Relaxed structures: Pnma TiSi(110) on Ia-3 In2O3(110)

2 cells of TiSi(110) on 1 of In2O3(110), with [1-1-1] along [1-1-1]; the film is strained by +1.8% and −3.6% in the plane and +0.5% along its normal. The learned potential PET-MAD placed the film on the substrate, for up to three pairs of terminations. DFT then relaxed up to 6 Å on each side of the interface, with the rest of the substrate held and the rest of the film rigid, and the same atoms of each slab alone.

The interface (48 In, 72 O, 32 Si and 32 Ti atoms), relaxed in r2SCAN+rVV10:
184
Lattice="8.7904 0 0 -2.9301 8.2877 0 0 0 48" pbc="T T F"
O 0.32 7.02 7.149
O 0.902 1.306 7.157
O 5.418 1.057 7.257
O 3.664 4.838 7.327
In 4.798 3.086 7.373
O 6.845 3.385 7.403
In 1.691 5.518 7.422
O 5 7.516 7.447
In 7.545 1.299 7.457
In -1.684 7.495 7.595
O 0.865 4.147 8.737
In 4.213 0.156 8.773
O 3.604 2.319 8.893
O 6.551 5.867 9.025
In 4.423 6.233 9.013
In 1.469 2.082 9.071
O 2.29 6.598 9.169
In -1.246 4.022 9.321
O 2.134 0.012 9.424
O -0.659 1.901 9.455
O 5.002 0.757 10.713
In 1.678 5.042 10.658
O 3.889 4.952 10.733
O 5.015 7.529 10.717
In 4.196 2.835 10.921
In -1.663 6.976 10.883
O 1.969 2.919 11.048
O 6.278 3.258 10.985
O -0.416 5.165 11.034
In 7.112 1.171 11.144
O -0.69 8.175 12.347
O 1.973 6.181 12.411
In 4.199 6.355 12.43
O -0.429 2.224 12.607
In 4.395 0 12.671
In -1.465 4.144 12.671
O 6.29 6.064 12.734
In 1.661 1.933 12.911
O 3.887 2.107 12.93
O 6.55 0.113 12.994
In -1.269 7.113 14.224
O 6.29 3.129 14.301
O 3.887 5.387 14.305
O -0.429 5.049 14.365
In 7.522 1.314 14.465
In 1.661 5.458 14.465
O 0.853 0.757 14.628
O 1.973 3.35 14.565
O 0.853 7.533 14.625
In 4.199 3.247 14.706
O 3.783 8.286 15.936
In 7.129 4.283 16.019
O -2.24 6.439 16
O 3.62 1.735 16.195
In 1.465 2.072 16.259
O -0.69 2.408 16.323
In 4.395 6.216 16.259
O 2.24 5.992 16.519
In 1.661 8.149 16.5
O 5.007 4.146 16.583
In 7.522 0.897 17.813
O 2.077 3.387 17.89
O -0.853 4.899 17.894
O 0.957 0.794 17.954
In 4.199 2.83 18.054
In -1.662 6.974 18.054
O 5.431 1.015 18.217
O 4.903 7.044 18.213
O 0.429 7.383 18.153
In 1.269 5.319 18.294
O 5.17 4.031 19.525
O 7.833 2.037 19.588
In 1.269 2.211 19.607
In 4.395 0 19.848
In -1.465 4.144 19.848
O 2.501 6.368 19.784
O 3.36 1.92 19.912
In 4.592 6.077 20.089
O -1.973 6.25 20.108
O 0.69 4.257 20.171
In 4.592 2.969 21.402
O 5.431 0.905 21.543
O 0.957 1.243 21.483
O 0.429 7.272 21.479
In 7.522 1.314 21.642
In 1.661 5.458 21.642
O 4.903 7.494 21.742
O 6.713 3.389 21.802
O 3.783 4.901 21.806
In -1.661 7.391 21.883
O 0.819 4.163 23.111
In 4.187 0.145 23.206
O 3.641 2.307 23.183
In 1.479 2.092 23.367
O 6.537 5.884 23.425
In 4.405 6.199 23.426
O 2.259 6.555 23.542
O 2.049 0.014 23.679
O 8.098 1.83 23.715
In -1.281 4.007 23.702
In 1.659 5.068 24.977
O 4.963 0.747 25.108
O 3.896 4.891 25.15
In -1.63 7.05 25.229
O 4.97 7.429 25.18
In 4.246 2.774 25.252
O 1.978 2.962 25.27
In 7.004 1.076 25.36
O 6.373 3.237 25.447
O -0.402 5.258 25.407
O 2.279 0.181 26.365
In 4.377 6.106 26.805
In 1.612 2.025 27.041
O -0.469 1.415 27.058
In -1.326 4.225 27.146
O 2.026 5.846 27.124
O 6.511 6.234 27.285
O 3.881 2.321 27.407
O 6.307 0.104 27.496
In 0.935 8.168 27.594
Si 7.522 0.885 28.427
Si 1.598 4.909 28.454
Ti 0.222 3.033 29.13
Ti 3.081 7.186 29.078
Ti 3.438 2.592 29.196
Ti 6.314 6.708 29.164
Si 4.304 5.025 29.59
Si 1.412 0.878 29.684
Si -0.486 5.377 29.972
Si 5.338 1.246 30.12
Ti 6.284 3.645 30.435
Ti 0.437 7.772 30.436
Ti 7.764 1.001 30.894
Ti 1.91 5.155 30.978
Si -0.212 3.464 31.464
Si 2.722 7.608 31.475
Si 3.86 3.688 31.611
Si -2.018 7.811 31.602
Ti 1.836 2.077 32.027
Ti 4.753 6.213 31.979
Ti 4.844 1.558 32.611
Ti -1.021 5.7 32.566
Si 5.787 4.084 32.953
Si -0.071 8.222 32.955
Si 6.888 0.216 33.25
Si 1.009 4.361 33.258
Ti 7.724 2.613 33.677
Ti 1.864 6.753 33.682
Ti 3.363 4.119 34.147
Ti -2.497 8.263 34.147
Si 1.298 2.384 34.557
Si 4.228 6.527 34.557
Si 5.284 2.681 34.839
Si -0.577 6.825 34.839
Ti 3.298 1.073 35.252
Ti 6.228 5.217 35.252
Ti 6.279 0.54 35.716
Ti 0.418 4.684 35.716
Si 7.229 3.079 36.126
Si 1.369 7.223 36.126
Si 2.429 3.374 36.404
Si 5.359 7.518 36.404
Ti 0.351 1.631 36.851
Ti 3.281 5.775 36.851
Ti 4.774 3.149 37.331
Ti -1.086 7.293 37.331
Si 2.727 1.434 37.698
Si 5.657 5.578 37.698
Si 6.706 1.691 37.983
Si 0.846 5.835 37.983
Ti 4.713 0.085 38.379
Ti -1.147 4.229 38.379
Ti 1.777 3.683 38.832
Ti 4.707 7.826 38.832
Si -0.226 2.041 39.458
Si 2.704 6.184 39.458
Ti 1.767 0.562 39.827
Si 3.681 2.358 39.787
Ti 4.697 4.706 39.827
Si -2.18 6.502 39.787
Ti 6.102 2.169 40.347
Ti 0.241 6.312 40.347
Si 4.244 0.369 40.926
Si 7.174 4.513 40.926

The strained slab of Pnma TiSi(110) alone (32 Si and 32 Ti atoms), relaxed in r2SCAN+rVV10:
64
Lattice="8.7904 0 0 -2.9301 8.2877 0 0 0 25.6" pbc="T T F"
Si 8.194 0.664 6.548
Si 2.333 4.808 6.548
Ti 0.462 3.039 7.135
Ti 3.392 7.183 7.135
Ti 3.323 2.544 7.632
Ti 6.253 6.688 7.632
Si 1.45 0.812 7.693
Si 4.381 4.955 7.693
Si 5.373 1.175 8.039
Si -0.487 5.319 8.039
Ti 6.269 3.606 8.637
Ti 0.409 7.75 8.637
Ti 7.754 1.034 9.09
Ti 1.894 5.177 9.09
Si -0.186 3.443 9.499
Si 2.744 7.587 9.499
Si 3.833 3.733 9.777
Si -2.027 7.877 9.777
Ti 1.834 2.091 10.143
Ti 4.765 6.235 10.143
Ti 4.803 1.562 10.644
Ti -1.057 5.705 10.644
Si 5.757 4.096 11.09
Si -0.103 8.239 11.09
Si 6.824 0.219 11.35
Si 0.964 4.363 11.35
Ti 7.681 2.62 11.755
Ti 1.82 6.764 11.755
Ti 3.31 4.131 12.252
Ti -2.551 8.275 12.252
Si 1.245 2.396 12.663
Si 4.175 6.54 12.663
Si 5.231 2.693 12.945
Si -0.63 6.837 12.945
Ti 3.245 1.086 13.357
Ti 6.175 5.229 13.357
Ti 6.225 0.552 13.822
Ti 0.365 4.696 13.822
Si 7.176 3.091 14.232
Si 1.316 7.235 14.232
Si 2.376 3.386 14.51
Si 5.306 7.53 14.51
Ti 0.298 1.643 14.957
Ti 3.228 5.787 14.957
Ti 4.721 3.161 15.437
Ti -1.139 7.305 15.437
Si 2.674 1.446 15.803
Si 5.604 5.59 15.803
Si 6.653 1.703 16.089
Si 0.792 5.847 16.089
Ti 4.66 0.097 16.485
Ti -1.201 4.241 16.485
Ti 1.724 3.695 16.938
Ti 4.654 7.838 16.938
Si -0.279 2.053 17.564
Si 2.651 6.197 17.564
Ti 1.714 0.574 17.933
Si 3.628 2.37 17.892
Ti 4.644 4.718 17.933
Si -2.233 6.514 17.892
Ti 6.048 2.181 18.453
Ti 0.188 6.324 18.453
Si 4.19 0.381 19.032
Si 7.121 4.525 19.032

The interface (48 In, 72 O, 32 Si and 32 Ti atoms), relaxed in r2SCAN+rVV10:
184
Lattice="8.7904 0 0 -2.9301 8.2877 0 0 0 48" pbc="T T F"
O 5.238 4.043 7.11
O 7.971 2.082 7.168
O 3.271 1.745 7.34
O 2.665 6.654 7.339
In 1.256 2.319 7.408
In -1.455 4.167 7.529
In 1.458 8.286 7.522
O 0.714 4.318 7.621
O -2.014 6.248 7.642
In 4.649 6.015 7.699
In 4.574 2.972 8.851
O 0.418 7.234 9.036
O 5.415 0.959 9.095
O 0.979 1.196 9.131
In 1.666 5.467 9.111
In 7.533 1.316 9.185
O 3.728 4.884 9.34
O 4.901 7.501 9.334
O 6.699 3.355 9.416
In -1.678 7.342 9.432
O 0.862 4.142 10.631
O 3.621 2.295 10.691
In 4.191 0.141 10.768
O 6.532 5.861 10.935
In 1.471 2.06 11.029
In 4.378 6.213 10.994
O 2.234 6.554 11.03
In -1.255 3.996 11.244
O 8.112 1.843 11.263
O -0.832 8.263 11.316
In 1.661 5.041 12.536
O 5.007 0.755 12.617
O 5.007 7.531 12.613
O 3.887 4.938 12.677
In 4.199 2.83 12.777
In -1.662 6.974 12.777
O 1.973 2.9 12.936
O 6.29 3.239 12.876
O -0.429 5.159 12.94
In 7.129 1.175 13.017
O -0.69 8.175 14.248
O 1.973 6.181 14.311
In 4.199 6.355 14.33
O -0.429 2.224 14.507
In 4.395 0 14.571
In -1.465 4.144 14.571
O 6.29 6.064 14.635
In 1.661 1.933 14.812
O 3.887 2.107 14.831
O 6.55 0.113 14.894
In -1.269 7.113 16.125
O 6.29 3.129 16.202
O 3.887 5.387 16.206
O -0.429 5.049 16.265
In 7.522 1.314 16.365
In 1.661 5.458 16.365
O 0.853 0.757 16.529
O 1.973 3.35 16.465
O 0.853 7.533 16.525
In 4.199 3.247 16.606
O 3.783 8.286 17.836
In 7.129 4.283 17.919
O -2.24 6.439 17.9
O 3.62 1.735 18.096
In 1.465 2.072 18.16
O -0.69 2.408 18.223
In 4.395 6.216 18.16
O 2.24 5.992 18.419
In 1.661 8.149 18.4
O 5.007 4.146 18.483
In 7.522 0.897 19.713
O 2.077 3.387 19.79
O -0.853 4.899 19.794
O 0.957 0.794 19.854
In 4.199 2.83 19.954
In -1.662 6.974 19.954
O 5.431 1.015 20.117
O 4.903 7.044 20.114
O 0.429 7.383 20.054
In 1.269 5.319 20.195
O 5.17 4.031 21.425
O 7.833 2.037 21.489
In 1.269 2.211 21.508
In 4.395 0 21.748
In -1.465 4.144 21.748
O 2.501 6.368 21.684
O 3.36 1.92 21.812
In 4.592 6.077 21.989
O -1.973 6.25 22.008
O 0.69 4.257 22.072
In 4.604 2.973 23.266
O 0.928 1.231 23.351
O 0.477 7.266 23.404
O 5.426 0.911 23.458
In 7.511 1.303 23.534
In 1.658 5.445 23.582
O 6.721 3.367 23.704
O 3.78 4.9 23.721
In -1.629 7.405 23.715
O 4.903 7.49 23.664
O 3.616 2.266 25.034
O 0.884 4.106 24.987
In 4.252 0.154 25.135
O 6.6 5.884 25.203
In 1.438 2.102 25.262
In 4.392 6.224 25.321
In -1.171 3.997 25.513
O 2.234 6.611 25.542
O 2.093 0.057 25.552
O 8.104 1.792 25.646
In -1.62 7.009 26.932
In 4.043 2.928 26.951
O 3.907 5.003 26.989
O 5.208 0.908 27.106
O 6.233 3.388 27.097
O 5.024 7.304 27.14
O -0.408 5.034 27.25
O 1.867 2.525 27.357
In 1.869 5.557 27.466
In 7.616 1.147 27.602
Si 6.221 4.033 28.628
Si 0.204 8.004 28.658
Ti 4.829 6.146 28.814
Ti 5.105 1.296 28.945
Ti -0.572 5.587 29.017
Ti 2.03 2.023 29.116
Si 4.094 3.604 29.705
Si -1.866 7.783 29.737
Si 0.068 3.307 30.081
Si 2.979 7.421 30.061
Ti 7.926 0.927 30.466
Ti 2.106 5.018 30.478
Ti 6.489 3.492 31.06
Ti 0.591 7.645 31.105
Si 5.632 1.064 31.452
Si -0.207 5.21 31.486
Si 1.588 0.887 31.648
Si 4.544 5.042 31.596
Ti 3.63 2.468 32.061
Ti -2.235 6.607 32.087
Ti 0.626 2.997 32.636
Ti 3.543 7.126 32.623
Si 8.457 0.461 32.984
Si 2.627 4.606 32.986
Si 4.464 0.186 33.313
Si -1.404 4.321 33.312
Ti 6.532 1.92 33.706
Ti 0.68 6.064 33.716
Ti 2.105 0.417 34.187
Ti 5.036 4.561 34.187
Si 4.17 2.152 34.597
Si -1.69 6.296 34.597
Si 0.185 1.855 34.88
Si 3.115 5.999 34.88
Ti 2.171 3.462 35.292
Ti 5.101 7.606 35.292
Ti -0.81 3.996 35.756
Ti 2.12 8.14 35.756
Si 7.03 1.457 36.167
Si 1.169 5.601 36.167
Si 3.04 1.162 36.445
Si 5.97 5.306 36.445
Ti 5.118 2.905 36.892
Ti -0.743 7.048 36.892
Ti 0.694 1.387 37.371
Ti 3.624 5.531 37.371
Si 2.742 3.102 37.738
Si 5.672 7.245 37.738
Si 7.553 2.845 38.024
Si 1.693 6.989 38.024
Ti 6.616 0.307 38.42
Ti 0.756 4.451 38.42
Ti 3.691 0.854 38.873
Ti 6.621 4.997 38.873
Si 5.694 2.495 39.498
Si -0.166 6.639 39.498
Si 1.788 2.178 39.827
Si 4.718 6.322 39.827
Ti 3.701 3.974 39.867
Ti -2.159 8.118 39.867
Ti -0.633 2.368 40.388
Ti 2.297 6.511 40.388
Si 7.085 0.023 40.967
Si 1.225 4.167 40.967

The interface (48 In, 72 O, 32 Si and 32 Ti atoms), relaxed in r2SCAN+rVV10:
184
Lattice="8.7904 0 0 -2.9301 8.2877 0 0 0 48" pbc="T T F"
O 5.238 4.043 7.338
O 7.971 2.082 7.397
O 3.271 1.745 7.569
In 1.256 2.319 7.637
O 2.665 6.654 7.568
In -1.455 4.167 7.758
In 1.458 8.286 7.751
O 0.714 4.318 7.85
In 4.649 6.015 7.928
O -2.014 6.248 7.871
In 4.574 2.972 9.079
O 5.415 0.959 9.323
In 1.666 5.467 9.34
O 0.418 7.234 9.265
O 0.979 1.196 9.36
In 7.533 1.316 9.414
O 6.699 3.355 9.645
O 3.728 4.884 9.569
O 4.901 7.501 9.563
In -1.678 7.342 9.661
O 3.621 2.295 10.92
O 0.862 4.142 10.86
In 4.191 0.141 10.997
O 6.532 5.861 11.164
In 4.378 6.213 11.223
In 1.471 2.06 11.258
O 2.234 6.554 11.259
O 8.112 1.843 11.492
In -1.255 3.996 11.473
O -0.832 8.263 11.544
O 5.007 0.755 12.846
In 1.661 5.041 12.765
O 5.007 7.531 12.842
O 3.887 4.938 12.906
In 4.199 2.83 13.005
In -1.662 6.974 13.005
O 6.29 3.239 13.105
In 7.129 1.175 13.246
O 1.973 2.9 13.165
O -0.429 5.159 13.169
O 1.973 6.181 14.54
O -0.69 8.175 14.476
In 4.199 6.355 14.559
O -0.429 2.224 14.736
In 4.395 0 14.8
In -1.465 4.144 14.8
O 6.29 6.064 14.864
In 1.661 1.933 15.04
O 6.55 0.113 15.123
O 3.887 2.107 15.059
O 6.29 3.129 16.431
O 3.887 5.387 16.434
In -1.269 7.113 16.354
O -0.429 5.049 16.494
In 7.522 1.314 16.594
In 1.661 5.458 16.594
O 1.973 3.35 16.694
O 0.853 0.757 16.758
In 4.199 3.247 16.835
O 0.853 7.533 16.754
In 7.129 4.283 18.148
O -2.24 6.439 18.129
O 3.783 8.286 18.065
O 3.62 1.735 18.325
In 1.465 2.072 18.389
In 4.395 6.216 18.389
O -0.69 2.408 18.452
O 2.24 5.992 18.648
In 1.661 8.149 18.629
O 5.007 4.146 18.712
In 7.522 0.897 19.942
O 2.077 3.387 20.019
O -0.853 4.899 20.023
O 0.957 0.794 20.083
In 4.199 2.83 20.183
In -1.662 6.974 20.183
O 5.431 1.015 20.346
O 4.903 7.044 20.343
O 0.429 7.383 20.283
In 1.269 5.319 20.423
O 7.833 2.037 21.718
In 1.269 2.211 21.737
O 5.17 4.031 21.654
O 2.501 6.368 21.913
In 4.395 0 21.977
O 3.36 1.92 22.041
In -1.465 4.144 21.977
In 4.592 6.077 22.218
O -1.973 6.25 22.237
O 0.69 4.257 22.3
In 4.612 2.973 23.513
O 5.451 0.945 23.599
O 0.951 1.242 23.598
O 0.444 7.242 23.602
In 7.526 1.328 23.785
In 1.674 5.415 23.785
O 3.793 4.886 23.893
O 4.894 7.496 23.912
O 6.758 3.419 23.988
In -1.657 7.413 23.975
In 4.267 0.128 25.228
O 3.591 2.267 25.28
O 0.965 4.143 25.357
In 1.486 2.101 25.528
O 6.535 5.953 25.525
In 4.392 6.149 25.535
O 2.278 6.551 25.612
O 2.149 0.045 25.832
O -0.619 1.782 25.841
In -1.132 4.068 25.822
O 5.403 0.827 26.811
O 3.873 4.65 26.945
In 4.343 2.572 27.268
In -1.497 6.991 27.256
In 1.7 5.487 27.383
O 6.487 3.344 27.464
O -0.38 5.259 27.46
In 7.252 1.202 27.645
O 1.605 2.43 27.829
O 4.589 6.887 27.769
Ti 4.392 5.074 28.793
Ti 1.616 0.887 29.017
Si 2.315 3.307 29.2
Si 6.492 3.538 29.205
Si 5.314 7.489 29.206
Si 0.707 7.702 29.356
Ti -1.332 6.07 29.934
Ti 4.475 1.927 30.054
Ti 1.648 5.522 30.398
Ti 7.484 1.383 30.485
Si -0.307 3.84 30.562
Si 2.641 8.021 30.645
Si 0.701 0.031 31.149
Si 3.64 4.193 31.101
Ti 1.597 2.438 31.492
Ti 4.52 6.599 31.484
Ti 5.995 3.965 31.955
Ti 0.145 8.116 31.967
Si 3.924 2.238 32.439
Si -1.921 6.349 32.392
Si -0.838 2.58 32.646
Si 2.091 6.698 32.639
Ti 5.964 0.916 33.045
Ti 0.115 5.052 33.021
Ti 0.121 0.39 33.572
Ti 3.058 4.538 33.572
Si 1.091 2.91 33.967
Si 4.019 7.051 33.965
Si -0.775 7.333 34.249
Si 5.092 3.203 34.26
Ti 3.02 1.446 34.667
Ti 5.95 5.59 34.667
Ti 7.449 2.972 35.154
Ti 1.588 7.116 35.154
Si 5.374 1.236 35.566
Si -0.486 5.38 35.566
Si 0.572 1.515 35.83
Si 3.502 5.659 35.83
Ti 1.532 4.044 36.214
Ti 4.462 8.188 36.214
Ti 4.484 3.528 36.76
Ti -1.376 7.671 36.76
Si 2.497 1.876 37.146
Si 5.427 6.02 37.146
Si 6.502 2.229 37.386
Si 0.642 6.373 37.386
Ti 4.419 0.469 37.846
Ti -1.441 4.613 37.846
Ti 0.055 2.002 38.282
Ti 2.985 6.146 38.282
Si 6.814 0.274 38.656
Si 0.953 4.418 38.656
Si 1.921 0.609 39.237
Si 4.851 4.753 39.237
Ti 2.932 3.06 39.329
Ti 5.862 7.204 39.329
Ti 5.912 2.512 39.805
Ti 0.051 6.656 39.805
Si 3.916 0.921 40.446
Si 6.847 5.065 40.446
Si 7.877 1.034 40.654
Ti -0.023 3.51 40.716
Si 2.017 5.178 40.654
Ti 2.908 7.654 40.716

The strained slab of Pnma TiSi(110) alone (32 Si and 32 Ti atoms), relaxed in r2SCAN+rVV10:
64
Lattice="8.7904 0 0 -2.9301 8.2877 0 0 0 25.6" pbc="T T F"
Ti 1.665 0.927 6.97
Si 2.531 3.425 7.034
Ti 4.595 5.071 6.97
Si 5.462 7.569 7.034
Si 6.493 3.502 7.237
Si 0.632 7.646 7.237
Ti 4.502 1.931 7.866
Ti -1.359 6.075 7.866
Ti 7.482 1.369 8.356
Ti 1.622 5.513 8.356
Si -0.309 3.832 8.453
Si 2.621 7.976 8.453
Si 0.673 0.011 9.033
Si 3.603 4.155 9.033
Ti 1.574 2.422 9.376
Ti 4.504 6.566 9.376
Ti 5.989 3.971 9.851
Ti 0.129 8.115 9.851
Si 3.928 2.211 10.311
Si -1.933 6.354 10.311
Si -0.858 2.56 10.541
Si 2.072 6.704 10.541
Ti 5.958 0.903 10.933
Ti 0.098 5.047 10.933
Ti 0.104 0.38 11.472
Ti 3.034 4.524 11.472
Si 1.07 2.901 11.851
Si 4.001 7.045 11.851
Si 5.07 3.191 12.148
Si -0.79 7.334 12.148
Ti 2.996 1.445 12.558
Ti 5.926 5.589 12.558
Ti 7.424 2.972 13.045
Ti 1.564 7.115 13.045
Si 5.349 1.235 13.457
Si -0.511 5.379 13.457
Si 0.548 1.514 13.721
Si 3.478 5.658 13.721
Ti 1.508 4.044 14.105
Ti 4.438 8.188 14.105
Ti 4.46 3.527 14.651
Ti -1.4 7.671 14.651
Si 2.473 1.875 15.037
Si 5.403 6.019 15.037
Si 6.477 2.229 15.278
Si 0.617 6.372 15.278
Ti 4.395 0.469 15.737
Ti -1.466 4.613 15.737
Ti 0.031 2.001 16.173
Ti 2.961 6.145 16.173
Si 6.789 0.273 16.547
Si 0.929 4.417 16.547
Si 1.897 0.608 17.128
Si 4.827 4.752 17.128
Ti 2.907 3.06 17.22
Ti 5.837 7.203 17.22
Ti 5.887 2.511 17.696
Ti 0.027 6.655 17.696
Si 3.892 0.92 18.338
Si 6.822 5.064 18.338
Si 7.853 1.034 18.545
Si 1.992 5.178 18.545
Ti -0.047 3.51 18.608
Ti 2.883 7.654 18.608
